Relaxed structures from a DFT study of these cases:
- a Zn vacancy near the interface of amorphous HfO2 on amorphous InGaZn4O7
- a Zn vacancy with added H near the interface of amorphous HfO2 on amorphous InGaZn4O7

They can include metastable forms and reference structures, such as a clean host or a free molecule. Learned potentials proposed many of the starting structures, and made any amorphous part.

A periodic cell (Ga11Hf40In11O157Zn43, charge +1, net moment 1 μB), relaxed in r2SCAN:
262
Lattice="11 0 0 0 11 0 0 0 26.5684" pbc="T T T"
O 4.391 8.595 0.177
O 10.96 7.082 0.545
O 2.967 6.45 0.694
In 1.494 2.456 0.891
O 6.775 8.922 0.931
O 9.741 9.448 0.889
Zn 7.323 7.05 1.069
Zn 0.199 10.725 1.06
O 6.173 5.489 1.313
Zn 5.869 1.751 1.486
O 1.315 4.424 1.523
Zn 2.877 8.308 1.524
O 5.167 10.929 1.54
O 1.863 9.892 1.588
In 7.999 10.46 1.575
O 10.864 1.508 2.029
Zn 4.42 5.912 2.007
Zn 10.192 7.858 2.191
Zn 3.338 10.989 2.22
O 7.772 1.378 2.283
O 2.619 1.775 2.528
Zn 5.53 9.077 2.505
O 5.338 3.207 2.607
O 8.875 4.02 2.63
Zn 6.899 4.281 2.684
O 8.434 7.144 2.721
Ga 9.285 2.259 2.764
O 4.272 7.705 2.923
Zn 1.468 5.071 3.303
O 3.449 5.32 3.643
O 7.06 9.878 3.606
O 0.085 6.407 3.669
Zn 0.953 1.706 3.753
In 3.719 3.107 3.824
O 10.203 9.045 3.995
In 9.036 5.576 4.066
O 3.979 10.447 4.062
Zn 8.151 8.479 4.297
Zn 5.782 0.032 4.517
O 9.878 1.718 4.502
O 1.685 3.391 4.5
O 7.081 4.754 4.623
Ga 3.604 6.951 4.636
O 2.161 8.241 4.566
Ga 0.383 7.825 4.824
Zn 10.045 10.793 4.819
O 5.061 1.868 5.021
O 1.207 0.178 5.119
Ga 2.682 9.92 5.181
Zn 6.369 3.207 5.433
O 8.232 7.071 5.577
O 9.976 4.77 5.819
O 4.992 7.32 5.815
Zn 0.96 4.495 5.988
Zn 9.474 2.881 6.091
Zn 6.42 6.004 6.067
O 2.29 5.931 6.181
O 9.019 10.405 6.425
O 0.138 7.772 6.646
O 6 10.67 6.56
Ga 1.134 1.179 6.704
O 5.213 4.294 6.738
Zn 4.67 1.241 6.797
O 7.702 2.289 6.791
O 3.153 9.383 6.923
O 0.293 2.758 6.99
Zn 5.204 8.842 7.02
Ga 7.655 0.41 7.1
In 9.31 6.358 7.213
O 2.84 1.094 7.38
Zn 3.596 5.086 7.369
Zn 2.036 7.514 7.524
Zn 10.251 9.299 7.517
O 7.338 5.583 7.937
O 0.464 10.839 7.856
In 6.457 3.633 8.382
O 5.168 1.96 8.525
Ga 2.565 10.428 8.481
O 3.546 6.667 8.634
O 10.447 5.388 8.663
O 9.338 7.965 8.722
Zn 0.349 3.684 8.828
O 6.112 8.336 8.841
O 2.338 4.027 8.874
O 7.68 0.163 8.972
Zn 3.206 2.291 9.165
O 1.936 8.754 9.218
O 4.157 10.284 9.542
Zn 5.716 0.399 9.557
Ga 0.164 0.606 9.57
In 7.957 9.167 9.643
In 6.253 6.398 9.65
O 10.37 2.215 9.766
Zn 4.074 8.345 9.751
O 1.973 0.701 9.853
O 5.181 4.635 9.932
Ga 9.827 6.2 10.165
O 7.41 3.322 10.287
In 3.24 5.394 10.319
O 10.263 10.246 10.41
Zn 8.079 1.532 10.497
O 8.027 6.366 10.863
In 0.839 8.882 10.96
O 3.757 2.247 11.086
O 4.44 7.065 11.214
O 6.288 0.987 11.305
O 10.203 4.59 11.339
O 10.839 7.158 11.302
Zn 5.596 2.972 11.373
In 3.528 0.129 11.586
Zn 8.252 4.462 11.592
Zn 10.546 2.692 11.679
O 7.923 9.317 11.683
O 2.225 4.907 12.086
Zn 9.378 10.575 12.137
O 4.915 9.642 12.198
O 1.777 10.185 12.21
O 9.013 1.526 12.269
Zn 2.454 2.87 12.284
Zn 0.309 5.576 12.629
Zn 8.105 7.586 12.578
Zn 6.471 10.7 12.794
O 0.834 2.076 12.941
Ga 4.774 7.975 12.859
O 1.466 7.609 12.982
O 5.182 3.963 13.108
O 6.342 7.094 13.428
O 8.22 4.18 13.512
O 3.936 0.809 13.579
Zn 3.519 4.971 13.604
O 2.641 7.577 13.583
O 9.455 6.845 13.794
O 10.22 10.001 13.761
Ga 8.33 2.346 13.866
Zn 6.464 5.119 13.929
Zn 1.085 10.928 13.853
O 6.654 1.669 14.023
Zn 10.787 8.189 14.246
O 2.916 3.163 14.301
O 7.23 9.676 14.322
O 10.979 4.545 14.425
Hf 4.87 2.262 14.661
O 4.547 8.419 14.808
Hf 1.049 2.852 14.915
Zn 4.029 10.37 14.893
O 9.478 1.688 15.175
O 2.158 9.729 15.164
Hf 9.318 5.398 15.277
O 3.197 5.811 15.264
Hf 8.835 10.385 15.35
O 7.31 5.971 15.515
Hf 6.587 7.947 15.509
O 1.099 0.999 15.562
Hf 2.634 7.726 15.831
O 0.649 7.575 15.898
O 5.115 3.909 15.985
O 8.538 8.436 16.132
O 4.781 0.863 16.165
O 8.278 3.874 16.197
O 10.483 9.914 16.429
O 7.684 0.522 16.555
O 1.754 3.52 16.744
Hf 3.401 4.731 16.987
O 5.594 6.752 17.008
O 5.927 9.261 16.977
Hf 1.411 10.531 16.993
O 9.779 6.088 17.139
Hf 8.805 2.185 17.2
Hf 6.633 4.826 17.314
Hf 10.194 8.079 17.413
O 2.943 9.082 17.406
Hf 5.953 0.213 17.683
O 3.059 6.599 17.692
O 2.09 0.988 18.132
O 10.218 3.585 18.119
O 10.278 1.041 18.184
Hf 4.627 8.106 18.171
O 7.263 2.941 18.28
O 4.856 4.443 18.449
Hf 0.937 2.505 18.532
O 0.388 9.46 18.616
O 7.668 5.877 18.758
O 8.842 8.708 18.875
O 7.573 0.385 19.015
O 4.916 10.006 19.022
O 5.165 1.613 19.237
O 2.301 4.033 19.189
Hf 9.527 5.208 19.2
O 0.345 6.875 19.285
Hf 9.421 10.681 19.544
O 5.64 7.488 19.833
Hf 4.219 3.356 20.046
Hf 7.23 2.066 20.306
Hf 1.711 5.687 20.3
Hf 7.688 7.781 20.275
O 8.636 3.714 20.398
Hf 1.13 8.837 20.358
O 0.635 2.117 20.52
O 2.435 10.385 20.539
Hf 4.39 0.084 20.567
O 2.75 7.556 20.605
O 9.034 1.197 20.811
O 10.9 4.753 20.796
O 8.976 6.489 20.946
O 10.916 10.398 21.039
O 3.327 1.788 21.129
O 5.904 3.498 21.099
O 3.566 5.042 21.228
O 8.388 9.563 21.246
O 6.191 0.586 21.443
Hf 9.998 2.812 21.604
Hf 4.696 7.42 21.675
Hf 1.594 0.803 21.813
O 4.697 9.501 21.889
O -0.001 8.004 22.021
O 6.713 8.044 22.152
O 1.395 5.932 22.378
O 5.753 5.921 22.646
Hf 10.14 5.979 22.567
O 7.871 2.559 22.659
Hf 6.562 10.092 22.731
Hf 9.898 9.858 22.815
O 10.865 1.207 22.937
O 1.755 3.285 22.995
Hf 6.563 4.092 22.98
O 1.659 9.733 22.974
O 10.297 3.998 23.247
Hf 3.002 4.694 23.191
O 8.244 5.489 23.437
O 3.566 7.264 23.367
Hf 1.549 7.736 23.464
O 8.3 10.87 23.555
O 4.655 3.491 23.663
O 8.896 8.191 23.713
O 2.401 1.007 23.756
Hf 7.089 7.101 24.077
O 5.738 0.588 24.217
Hf 0.561 2.478 24.511
O 10.975 6.729 24.478
O 6.051 8.894 24.512
Hf 7.771 1.486 24.672
O 10.792 9.655 24.708
Hf 4.082 1.879 24.87
Zn 9.151 4.109 24.945
O 2.476 5.656 24.912
O 7.212 3.568 24.981
Hf 1.859 10.439 24.964
O 9.562 2.069 25.109
O 5.601 6.112 25.256
O 2.171 8.429 25.277
Hf 3.906 7.149 25.505
O 2.417 2.885 25.628
Hf 9.869 8.087 25.642
O 3.672 0.011 25.758
O 10.993 4.088 25.774
O 8.188 7.024 25.881
O 0.839 0.849 26.054
Hf 5.554 10.16 26.091
O 7.309 0.32 26.292
Zn 5.92 4.373 26.259
O 5.157 2.555 26.391
Hf 1.119 5.596 26.466

A periodic cell (Ga11Hf40In11O157Zn43, charge +1, net moment 1 μB), relaxed in r2SCAN:
262
Lattice="11 0 0 0 11 0 0 0 26.5684" pbc="T T T"
O 4.389 8.591 0.166
O 10.974 7.065 0.532
O 2.976 6.435 0.685
In 1.492 2.439 0.888
O 6.781 8.914 0.928
O 9.748 9.43 0.895
Zn 7.341 7.047 1.073
Zn 0.197 10.713 1.069
O 6.191 5.485 1.313
Zn 5.887 1.749 1.462
O 1.304 4.41 1.512
Zn 2.885 8.3 1.511
O 5.18 10.927 1.532
O 1.874 9.887 1.581
In 8.007 10.454 1.566
O 10.871 1.496 2.048
Zn 4.439 5.922 1.995
Zn 10.206 7.842 2.18
Zn 3.35 10.987 2.203
O 7.788 1.371 2.29
O 2.633 1.775 2.522
Zn 5.541 9.079 2.506
O 5.37 3.201 2.596
O 8.896 4.018 2.671
Zn 6.922 4.29 2.692
O 8.452 7.142 2.736
Ga 9.296 2.254 2.785
O 4.277 7.709 2.919
Zn 1.485 5.076 3.281
O 3.466 5.322 3.629
O 7.075 9.876 3.606
O 0.11 6.418 3.676
Zn 0.974 1.712 3.752
In 3.74 3.114 3.799
O 10.222 9.059 4.005
In 9.06 5.588 4.096
O 4.01 10.473 4.054
Zn 8.177 8.484 4.303
Zn 5.816 0.078 4.484
O 9.898 1.73 4.529
O 1.706 3.398 4.494
O 7.097 4.789 4.631
Ga 3.619 6.951 4.637
O 2.185 8.261 4.578
Ga 0.406 7.845 4.824
Zn 10.076 10.803 4.836
O 5.092 1.906 5.018
O 1.239 0.2 5.129
Ga 2.716 9.942 5.173
Zn 6.389 3.248 5.451
O 8.28 7.093 5.612
O 5.026 7.343 5.794
O 10.013 4.804 5.859
Zn 1 4.519 5.972
Zn 9.516 2.911 6.106
Zn 6.463 6.043 6.084
O 2.338 5.948 6.164
O 9.069 10.43 6.46
O 6.052 10.722 6.54
Ga 1.172 1.222 6.702
O 0.181 7.797 6.656
Zn 4.716 1.274 6.793
O 7.74 2.333 6.803
O 5.256 4.341 6.769
Zn 5.288 8.887 6.943
O 3.21 9.423 6.915
O 0.34 2.802 7.011
Ga 7.703 0.454 7.096
In 9.361 6.385 7.267
O 2.885 1.144 7.37
Zn 3.618 5.104 7.39
Zn 2.047 7.535 7.516
Zn 10.317 9.329 7.548
O 0.517 10.882 7.863
O 7.393 5.616 7.963
In 6.503 3.681 8.405
Ga 2.6 10.472 8.449
O 5.208 2.007 8.524
O 3.526 6.693 8.627
O 10.519 5.459 8.749
Zn 0.407 3.736 8.85
O 9.413 7.995 8.761
O 6.194 8.377 8.752
O 2.394 4.092 8.917
O 7.723 0.219 8.972
Zn 3.263 2.362 9.145
O 1.983 8.814 9.213
O 4.2 10.329 9.545
Zn 5.76 0.448 9.554
Ga 0.202 0.616 9.596
Zn 4.152 8.379 9.572
In 8.012 9.216 9.613
In 6.355 6.454 9.681
O 2.022 0.757 9.824
O 10.439 2.248 9.791
O 5.24 4.679 9.967
O 7.479 3.391 10.31
Ga 9.952 6.288 10.274
In 3.324 5.485 10.369
O 10.332 10.223 10.405
Zn 8.121 1.59 10.48
O 8.116 6.433 10.905
O 4.715 7.195 11.044
In 1.031 8.882 11.047
O 3.789 2.287 11.088
O 6.325 1.051 11.294
Zn 5.627 3.028 11.382
O 10.315 4.678 11.439
In 3.444 0.201 11.488
O 10.948 7.235 11.463
Zn 8.349 4.53 11.607
Zn 10.574 2.758 11.694
O 7.87 9.384 11.66
O 2.368 4.896 12.142
Zn 9.412 10.591 12.079
O 9.047 1.553 12.249
O 1.678 10.398 12.22
Zn 2.463 2.907 12.262
O 4.818 9.793 12.318
O 2.62 7.657 12.424
Zn 7.969 7.658 12.605
Zn 0.527 5.649 12.717
Ga 4.591 8.002 12.785
Zn 6.506 10.742 12.757
O 0.848 2.155 12.979
O 5.196 3.967 13.163
O 6.198 7.112 13.427
O 3.957 0.778 13.546
O 8.214 4.186 13.519
O 1.666 7.419 13.538
O 10.135 10.006 13.75
Ga 8.318 2.344 13.825
Zn 3.544 4.947 13.764
O 9.291 6.875 13.824
Zn 0.937 0.026 13.871
Zn 6.475 5.165 13.913
O 6.648 1.633 14.005
Zn 10.707 8.168 14.074
O 2.979 3.039 14.301
O 7.105 9.627 14.308
O 10.986 4.572 14.496
Hf 4.934 2.307 14.736
O 4.346 8.39 14.699
Zn 3.987 10.367 14.944
Hf 1.078 2.897 14.961
O 2.077 9.841 15.123
O 9.369 1.621 15.156
Hf 9.28 5.413 15.27
Hf 8.714 10.358 15.331
O 3.077 5.824 15.403
Hf 2.444 7.781 15.544
Hf 6.453 7.92 15.498
O 0.952 1.059 15.616
O 7.23 5.974 15.566
O 0.474 7.611 15.832
O 5.101 3.88 16.013
O 4.755 0.82 16.141
O 8.255 3.868 16.191
O 8.389 8.432 16.155
O 10.356 9.928 16.418
O 7.608 0.48 16.578
O 1.828 3.501 16.764
O 5.746 9.182 16.941
O 5.32 6.638 16.985
Hf 1.283 10.495 16.974
O 9.734 6.077 17.146
Hf 8.795 2.15 17.164
Hf 3.41 4.75 17.157
Hf 6.628 4.767 17.345
O 2.75 8.814 17.303
Hf 10.084 8.079 17.383
Hf 5.888 0.13 17.71
O 2.047 0.898 18.1
O 10.239 3.553 18.056
O 10.226 1.009 18.186
Hf 4.447 7.989 18.208
O 7.263 2.876 18.267
O 2.974 6.321 18.321
Hf 0.924 2.442 18.527
O 4.913 4.305 18.491
O 0.287 9.455 18.596
O 7.634 5.846 18.75
O 8.763 8.674 18.871
O 7.494 0.279 19.039
O 4.751 9.931 18.978
O 5.129 1.531 19.23
O 2.337 3.882 19.204
Hf 9.529 5.164 19.187
O 0.325 6.914 19.305
Hf 9.376 10.628 19.545
O 5.615 7.465 19.819
Hf 4.205 3.271 20.089
Hf 1.823 5.715 20.13
Hf 7.212 2.008 20.3
Hf 7.66 7.731 20.281
Hf 1.06 8.792 20.339
O 8.641 3.672 20.356
O 0.629 2.047 20.5
O 2.388 10.348 20.52
Hf 4.354 0.005 20.574
O 10.943 4.713 20.707
O 2.735 7.606 20.662
O 9.01 1.162 20.789
O 8.979 6.44 20.918
O 10.881 10.365 21.031
O 5.909 3.436 21.106
O 3.329 1.709 21.173
O 3.595 5.04 21.187
O 8.373 9.525 21.251
O 6.169 0.54 21.438
Hf 10.001 2.774 21.568
Hf 4.695 7.385 21.674
Hf 1.576 0.741 21.822
O 4.686 9.464 21.902
O 10.968 7.998 22.025
O 6.703 8.013 22.15
O 1.407 5.936 22.309
Hf 10.207 5.926 22.485
O 7.883 2.542 22.644
O 5.767 5.891 22.639
Hf 6.566 10.063 22.735
Hf 9.886 9.854 22.828
O 10.846 1.183 22.923
O 1.762 3.28 22.99
Hf 6.565 4.068 22.973
O 1.638 9.738 22.977
O 10.315 3.966 23.194
Hf 2.99 4.705 23.152
O 8.277 5.483 23.427
O 3.573 7.229 23.363
Hf 1.556 7.724 23.427
O 8.289 10.883 23.536
O 4.643 3.484 23.643
O 2.363 1.001 23.774
O 8.852 8.243 23.752
Hf 7.105 7.076 24.083
O 5.732 0.575 24.22
O 10.975 6.727 24.432
Hf 0.562 2.466 24.494
O 6.043 8.873 24.511
Hf 7.771 1.486 24.665
O 10.784 9.66 24.721
Hf 4.07 1.879 24.859
Zn 9.154 4.128 24.893
O 2.477 5.639 24.894
O 7.204 3.559 24.963
Hf 1.849 10.425 24.978
O 9.561 2.076 25.093
O 5.607 6.102 25.257
O 2.173 8.41 25.251
Hf 3.908 7.139 25.494
O 2.408 2.876 25.631
Hf 9.877 8.068 25.625
O 10.99 4.092 25.735
O 3.668 0.007 25.755
O 8.204 6.987 25.886
O 0.828 0.838 26.067
Hf 5.553 10.155 26.078
O 7.311 0.32 26.29
Zn 5.922 4.369 26.254
O 5.151 2.555 26.379
Hf 1.126 5.577 26.448

A periodic cell (Ga11Hf40In11O157Zn43), relaxed in r2SCAN:
262
Lattice="11 0 0 0 11 0 0 0 26.5684" pbc="T T T"
O 4.378 8.591 0.166
O 10.975 7.063 0.538
O 2.969 6.434 0.685
In 1.497 2.432 0.888
O 6.777 8.904 0.914
O 9.742 9.425 0.902
Zn 7.338 7.035 1.065
Zn 0.193 10.707 1.064
O 6.185 5.477 1.318
Zn 5.883 1.736 1.456
O 1.306 4.404 1.508
Zn 2.876 8.292 1.514
O 5.174 10.914 1.535
O 1.862 9.877 1.598
In 7.998 10.444 1.561
O 10.877 1.489 2.046
Zn 4.431 5.916 1.993
Zn 10.21 7.842 2.182
Zn 3.346 10.974 2.209
O 7.786 1.359 2.293
O 2.635 1.765 2.524
Zn 5.536 9.063 2.487
O 5.375 3.183 2.603
O 8.899 4.005 2.649
Zn 6.923 4.275 2.684
O 8.454 7.128 2.724
Ga 9.298 2.24 2.776
O 4.276 7.697 2.921
Zn 1.491 5.06 3.28
O 3.471 5.306 3.628
O 7.072 9.856 3.596
O 0.115 6.4 3.673
Zn 0.975 1.699 3.755
In 3.747 3.096 3.807
O 10.226 9.034 4.002
In 9.067 5.57 4.076
O 4 10.461 4.06
Zn 8.177 8.469 4.292
Zn 5.811 0.039 4.493
O 9.9 1.712 4.516
O 1.712 3.385 4.495
O 7.109 4.765 4.622
Ga 3.617 6.934 4.644
O 2.185 8.244 4.563
Ga 0.411 7.822 4.827
Zn 10.082 10.783 4.826
O 5.102 1.875 5.014
O 1.226 0.173 5.124
Ga 2.71 9.921 5.178
Zn 6.399 3.219 5.434
O 8.282 7.072 5.589
O 10.02 4.778 5.834
O 5.028 7.327 5.8
Zn 1.007 4.502 5.978
Zn 9.519 2.888 6.096
Zn 6.46 6.018 6.069
O 2.344 5.94 6.156
O 9.068 10.403 6.44
O 6.052 10.68 6.544
Ga 1.169 1.183 6.708
O 5.26 4.316 6.74
O 0.193 7.776 6.658
Zn 4.726 1.244 6.79
O 7.745 2.301 6.79
O 3.191 9.38 6.917
O 0.335 2.766 6.999
Zn 5.264 8.851 6.996
Ga 7.704 0.42 7.094
In 9.356 6.361 7.239
O 2.891 1.101 7.336
Zn 3.635 5.097 7.371
Zn 2.078 7.538 7.534
Zn 10.313 9.308 7.539
O 7.389 5.599 7.938
O 0.511 10.852 7.871
In 6.512 3.655 8.383
O 5.221 1.984 8.51
Ga 2.626 10.454 8.464
O 3.562 6.682 8.627
O 10.492 5.388 8.696
O 9.402 7.971 8.733
Zn 0.408 3.688 8.838
O 6.188 8.35 8.807
O 2.395 4.058 8.859
O 7.742 0.192 8.967
Zn 3.269 2.329 9.143
O 2.019 8.802 9.258
O 4.23 10.323 9.502
Zn 5.782 0.435 9.563
Ga 0.234 0.594 9.609
In 8.025 9.194 9.632
In 6.344 6.422 9.67
Zn 4.143 8.376 9.693
O 2.05 0.759 9.802
O 10.452 2.219 9.812
O 5.251 4.653 9.921
Ga 9.96 6.249 10.209
O 7.498 3.38 10.286
In 3.317 5.414 10.324
O 10.328 10.221 10.417
Zn 8.17 1.588 10.474
O 8.136 6.407 10.87
O 3.811 2.298 11.066
O 4.619 7.093 11.126
In 1.005 8.907 11.073
O 6.375 1.049 11.287
O 0.06 7.163 11.299
Zn 5.653 3.013 11.375
O 10.306 4.638 11.415
In 3.537 0.19 11.545
Zn 8.347 4.508 11.607
Zn 10.635 2.732 11.722
O 7.933 9.344 11.676
O 2.371 4.901 12.104
O 4.921 9.7 12.133
Zn 9.41 10.59 12.109
O 1.694 10.448 12.162
O 9.083 1.56 12.261
Zn 2.564 2.877 12.357
Zn 8.087 7.613 12.574
Zn 0.489 5.602 12.669
Ga 4.848 8.015 12.769
Zn 6.472 10.757 12.778
O 2.486 7.836 12.95
O 0.897 2.158 13.037
O 5.217 3.99 13.117
O 6.347 7.089 13.423
O 3.987 0.92 13.516
O 8.228 4.197 13.526
O 1.318 7.203 13.615
Zn 3.578 5.041 13.689
Zn 0.967 0.165 13.817
Ga 8.336 2.356 13.828
O 9.379 6.854 13.814
O 10.181 10.067 13.785
O 6.672 1.657 14.002
Zn 6.478 5.131 13.988
Zn 10.621 8.239 14.284
O 7.157 9.678 14.323
O 2.986 3.237 14.356
O 10.977 4.551 14.531
Hf 4.92 2.308 14.683
O 4.545 8.51 14.657
Zn 4.072 10.471 14.817
Hf 1.143 2.971 15.037
O 2.137 9.982 14.988
O 9.361 1.627 15.176
Hf 2.518 7.927 15.195
Hf 9.291 5.411 15.286
O 3.168 5.978 15.327
Hf 8.758 10.442 15.358
Hf 6.552 7.976 15.508
O 7.268 6.013 15.593
O 0.972 1.135 15.686
O 5.165 3.958 15.955
O 0.606 7.862 15.975
O 4.79 0.856 16.147
O 8.497 8.457 16.115
O 8.258 3.889 16.209
O 10.353 10.05 16.509
O 7.62 0.51 16.623
O 1.907 3.598 16.831
Hf 1.354 10.458 16.908
O 5.308 6.601 16.987
O 5.879 9.16 17.01
Hf 3.489 4.894 17.058
O 9.797 6.109 17.119
O 2.884 8.819 17.092
Hf 8.8 2.179 17.184
Hf 6.633 4.776 17.346
Hf 10.168 8.103 17.421
Hf 5.882 0.138 17.712
O 10.275 3.59 18.045
O 2.024 0.863 18.113
Hf 4.432 8 18.145
O 10.168 1.071 18.28
O 7.261 2.889 18.281
O 2.995 6.324 18.39
Hf 0.94 2.437 18.534
O 4.892 4.301 18.458
O 0.422 9.429 18.578
O 7.667 5.885 18.733
O 8.816 8.703 18.904
O 4.678 9.953 18.941
O 7.453 0.274 19.084
O 5.122 1.546 19.24
Hf 9.557 5.193 19.18
O 2.281 3.844 19.346
O 0.281 6.883 19.304
Hf 9.344 10.665 19.562
O 5.604 7.491 19.808
Hf 4.187 3.282 20.066
Hf 1.816 5.712 20.143
Hf 7.189 2.022 20.313
O 8.64 3.673 20.348
Hf 7.65 7.739 20.261
Hf 1.052 8.811 20.365
O 0.597 2.038 20.511
Hf 4.342 0.007 20.568
O 2.375 10.359 20.557
O 10.913 4.725 20.74
O 2.688 7.616 20.726
O 8.967 1.159 20.845
O 8.953 6.445 20.93
O 10.85 10.364 21.032
O 5.889 3.452 21.111
O 3.324 1.714 21.172
O 3.614 5.085 21.201
O 8.33 9.537 21.279
O 6.142 0.552 21.458
Hf 9.981 2.78 21.571
Hf 4.686 7.36 21.655
Hf 1.568 0.766 21.826
O 4.689 9.452 21.879
O 10.944 7.987 22.037
O 6.694 7.99 22.144
O 1.395 5.918 22.326
Hf 10.189 5.925 22.484
O 7.866 2.551 22.66
O 5.756 5.887 22.662
Hf 6.569 10.045 22.707
Hf 9.877 9.857 22.839
O 10.836 1.175 22.943
O 1.753 3.263 22.982
Hf 6.542 4.065 22.982
O 1.593 9.735 22.979
Hf 2.977 4.696 23.149
O 10.305 3.956 23.21
O 8.268 5.476 23.436
O 3.576 7.239 23.369
Hf 1.557 7.716 23.413
O 8.274 10.877 23.552
O 4.627 3.478 23.652
O 2.369 0.99 23.775
O 8.842 8.239 23.761
Hf 7.094 7.073 24.08
O 5.714 0.583 24.239
O 10.978 6.727 24.442
Hf 0.539 2.472 24.497
O 6.038 8.876 24.505
Hf 7.755 1.484 24.665
O 10.76 9.669 24.741
Hf 4.058 1.869 24.86
Zn 9.133 4.131 24.899
O 2.479 5.632 24.894
O 7.183 3.557 24.977
Hf 1.828 10.421 24.972
O 9.542 2.078 25.109
O 2.16 8.409 25.245
O 5.601 6.107 25.273
Hf 3.901 7.14 25.49
O 2.387 2.879 25.624
Hf 9.873 8.059 25.625
O 10.971 4.098 25.742
O 3.649 0.001 25.766
O 8.204 6.971 25.886
O 0.819 0.837 26.07
Hf 5.541 10.155 26.067
O 7.291 0.327 26.301
Zn 5.901 4.364 26.259
O 5.117 2.558 26.394
Hf 1.12 5.574 26.443
